Relaxed point defects in ErLaAl4 (F-43m)

Each is one defect in a periodic cell, named by the atoms that it adds and removes. Nearby atoms may have rearranged, and its site needn't be the most stable one. Unless it was free, the lattice is the bulk crystal's, which may come from another functional.

One interstitial H atom (Al8Er2HLa2), relaxed in r2SCAN with the lattice free:
13
Lattice="-3.9883 0.0269 -3.9825 -0.0339 -0.0372 7.9987 7.96 7.9563 7.9278" pbc="T T T"
Al -0.96 3.044 0.933
Al -2.935 1.037 0.985
Al -0.904 0.977 2.903
H -1.53 2.471 3.806
La -1.975 2.007 5.958
Al 0.963 3.069 6.889
Al 5.022 6.992 6.885
Er 3.969 3.967 7.877
Al 2.999 7.001 8.898
La 5.986 5.996 9.895
Al 2.971 5.008 10.91
Er 3.946 7.937 11.894
Al 4.972 5 12.897
